Relaxed structures: In0.25Ga0.75N/In0.0625Al0.9375N on In0.08Ga0.92N(0001)

Each layer is strained to the substrate's lattice, and an alloy is one quasirandom cell.

Bulk In0.25Ga0.75N, strained in its (0001) plane (12 Ga, 4 In and 16 N atoms), relaxed in r2SCAN+rVV10:
32
Lattice="6.422 0 0 -3.211 5.5616 0 0 0 10.7606" pbc="T T T"
N 1.7 0.873 0.594
N 4.719 0.887 0.643
N -0.014 3.816 0.608
N 3.214 3.699 0.705
Ga 3.2 1.837 1.345
In 0.011 1.853 1.345
Ga 1.597 4.645 1.305
Ga -1.606 4.652 1.31
N -1.68 4.702 3.249
N 3.202 1.844 3.341
N 1.683 4.688 3.263
N 0.015 1.765 3.436
Ga 3.225 3.729 3.934
Ga 1.598 0.904 4.041
Ga 4.827 0.921 3.998
In -0.011 3.739 4.094
N 4.913 0.971 5.93
N 3.322 3.77 5.875
N 1.522 0.862 6.015
N -0.084 3.656 6.209
In 3.22 1.869 6.737
Ga -0.005 1.821 6.753
Ga -1.632 4.633 6.757
In 1.659 4.642 6.801
N -1.638 4.627 8.74
N -0.012 1.835 8.761
N 3.209 1.865 8.868
N 1.618 4.629 8.918
Ga 1.605 0.909 9.422
Ga -0.025 3.71 9.416
Ga 4.803 0.928 9.478
Ga 3.22 3.703 9.513

Bulk In0.0625Al0.9375N, strained in its (0001) plane (In0.0625Al0.9375N), relaxed in r2SCAN+rVV10:
{"group": "P3m1", "cell": {"a": 6.422, "c": 9.885}, "sites": [["Al", "1a", 0, 0, 0.621], ["Al", "1c", "2/3", "1/3", 0.3707], ["Al", "1c", "2/3", "1/3", 0.8716], ["Al", "3d", 0.0028, 0.5014, 0.121], ["Al", "3d", 0.1683, 0.3366, 0.3771], ["Al", "3d", 0.1689, 0.3377, 0.8672], ["Al", "3d", 0.5009, 0.0018, 0.6221], ["In", "1a", 0, 0, 0.1204], ["N", "1a", 0, 0, 0.337], ["N", "1a", 0, 0, 0.8161], ["N", "1c", "2/3", "1/3", 0.0665], ["N", "1c", "2/3", "1/3", 0.5637], ["N", "3d", 0.0011, 0.5005, 0.316], ["N", "3d", 0.168, 0.336, 0.5691], ["N", "3d", 0.1802, 0.3604, 0.0584], ["N", "3d", 0.5014, 0.0028, 0.8134]]}

A superlattice of the two layers (22 Al, 18 Ga, 8 In and 48 N atoms), relaxed in r2SCAN:
96
Lattice="6.422 0 0 -3.211 5.5616 0 0 0 30.9691" pbc="T T T"
N 1.735 0.88 0.645
N 4.708 0.879 0.658
N 3.219 3.707 0.677
N 0.01 3.846 0.671
In 0.014 1.854 1.312
Ga -1.603 4.658 1.327
Ga 1.622 4.653 1.34
Ga 3.217 1.855 1.371
N -1.681 4.701 3.274
N 1.7 4.691 3.3
N 0.02 1.766 3.427
N 3.212 1.853 3.373
Ga 1.6 0.91 4.031
Ga 4.839 0.928 3.997
Ga 3.234 3.731 3.957
In -0.005 3.735 4.076
N 4.917 0.973 5.94
N 3.323 3.769 5.902
N 1.52 0.862 6.019
N -0.084 3.655 6.206
Ga -0.002 1.824 6.74
In 3.218 1.863 6.725
Ga -1.627 4.635 6.747
In 1.653 4.642 6.789
N -1.635 4.625 8.743
N -0.013 1.832 8.763
N 3.204 1.855 8.867
N 1.61 4.624 8.918
Ga 1.599 0.906 9.412
Ga -0.029 3.701 9.407
Ga 4.803 0.925 9.456
Ga 3.218 3.698 9.478
N 1.686 0.867 11.359
N 4.717 0.881 11.39
N 3.209 3.691 11.433
N -0.022 3.798 11.378
Ga -1.625 4.638 12.042
Ga 1.602 4.635 12.017
In -0.002 1.836 12.115
Ga 3.197 1.839 12.06
N -1.719 4.686 13.993
N 1.699 4.682 13.977
N 3.198 1.855 14.053
N -0.009 1.744 14.245
Ga 1.63 0.895 14.742
Ga 4.772 0.892 14.73
Ga 3.199 3.712 14.71
In -0.007 3.764 14.755
N 1.744 0.824 16.691
N 4.662 0.822 16.684
N 3.204 3.7 16.744
N -0.007 3.846 16.871
In -0.009 1.803 17.325
Al 3.205 1.831 17.325
Al -1.614 4.633 17.371
Al 1.601 4.633 17.37
N 3.208 1.851 19.243
N -1.622 4.645 19.273
N 1.615 4.646 19.272
N -0.003 1.849 19.456
Al 3.208 3.708 19.835
Al 1.614 0.924 19.882
Al 4.802 0.924 19.884
Al -0.003 3.726 19.857
N -0.001 3.725 21.747
N 3.21 3.707 21.721
N 1.619 0.926 21.762
N 4.802 0.926 21.763
Al 0 1.86 22.293
Al 3.21 1.865 22.31
Al -1.61 4.633 22.299
Al 1.609 4.633 22.3
N 0.002 1.861 24.202
N 3.212 1.873 24.183
N -1.615 4.633 24.176
N 1.618 4.633 24.176
Al 1.626 0.921 24.729
Al 4.8 0.921 24.728
Al 0.002 3.737 24.729
Al 3.213 3.715 24.764
N 1.736 0.86 26.603
N 4.694 0.86 26.601
N 0.004 3.863 26.602
N 3.215 3.716 26.667
Al 3.216 1.851 27.225
Al -1.592 4.647 27.23
Al 1.6 4.648 27.23
In 0.003 1.862 27.252
N 3.219 1.868 29.129
N -1.602 4.641 29.139
N 1.615 4.643 29.14
N 0.006 1.865 29.385
Al 3.217 3.712 29.723
Al 1.652 0.92 29.752
Al 4.785 0.919 29.76
Al 0.007 3.759 29.766

A superlattice of the two layers (23 Al, 17 Ga, 8 In and 48 N atoms), relaxed in r2SCAN:
96
Lattice="6.422 0 0 -3.211 5.5616 0 0 0 30.9691" pbc="T T T"
N 0.018 1.758 0.596
N -1.681 4.696 0.62
N 1.697 4.685 0.648
N 3.208 1.855 0.704
Ga 1.582 0.918 1.328
Ga 4.852 0.937 1.291
Ga 3.233 3.731 1.299
In -0.006 3.699 1.376
N 4.936 0.997 3.235
N 3.325 3.776 3.232
N 1.512 0.879 3.32
N -0.079 3.662 3.508
In 3.223 1.864 4.024
Ga -1.623 4.648 4.047
Ga 0.003 1.839 4.066
In 1.653 4.663 4.085
N -1.625 4.64 6.044
N -0.004 1.846 6.08
N 3.217 1.871 6.168
N 1.623 4.64 6.216
Ga 1.615 0.919 6.712
Ga -0.017 3.723 6.705
Ga 4.808 0.936 6.766
Ga 3.228 3.713 6.787
N 1.706 0.879 8.653
N 4.724 0.892 8.7
N -0.008 3.825 8.669
N 3.219 3.706 8.755
Ga -1.603 4.657 9.348
Ga 1.604 4.65 9.342
Ga 3.206 1.845 9.379
In 0.016 1.859 9.377
N -1.683 4.704 11.297
N 1.686 4.69 11.313
N 3.202 1.848 11.388
N 0.015 1.767 11.479
Ga 4.826 0.925 12.019
Ga 3.225 3.73 11.968
Ga 1.599 0.907 12.065
In -0.012 3.741 12.114
N 3.321 3.765 13.923
N 1.52 0.858 14.05
N 4.907 0.972 13.961
N -0.089 3.654 14.242
Ga -0.007 1.818 14.76
In 3.215 1.86 14.763
Ga -1.632 4.634 14.788
In 1.651 4.642 14.811
N -0.014 1.826 16.778
N -1.634 4.627 16.789
N 3.203 1.845 16.921
N 1.603 4.628 16.951
Al 1.58 0.912 17.392
Al 4.819 0.925 17.43
Al -0.025 3.683 17.37
Al 3.211 3.701 17.43
N 1.586 0.915 19.285
N 4.819 0.928 19.311
N -0.021 3.687 19.272
N 3.214 3.701 19.298
Al 3.202 1.85 19.835
Al -1.616 4.623 19.846
Al 1.599 4.621 19.823
Al -0.007 1.847 19.873
N 3.202 1.856 21.716
N -1.616 4.625 21.722
N 1.605 4.621 21.708
N -0.003 1.85 21.768
Al 1.625 0.908 22.282
Al 4.787 0.905 22.27
Al -0.003 3.73 22.282
Al 3.204 3.702 22.298
N 4.684 0.847 24.143
N 1.733 0.848 24.152
N 3.209 3.706 24.211
N -0.001 3.856 24.152
Al 3.211 1.838 24.773
In -0.004 1.851 24.781
Al -1.595 4.638 24.782
Al 1.593 4.639 24.782
N 3.215 1.852 26.678
N -1.6 4.635 26.693
N 1.605 4.637 26.692
N 0.001 1.855 26.904
Al 1.631 0.921 27.299
Al 4.796 0.92 27.308
Al 0.004 3.729 27.318
Al 3.213 3.703 27.258
N 1.636 0.925 29.172
N 4.797 0.924 29.185
N 0.007 3.728 29.203
N 3.215 3.701 29.155
Al 0.01 1.841 29.689
Al -1.612 4.649 29.725
Al 1.624 4.643 29.741
Al 3.211 1.854 29.763
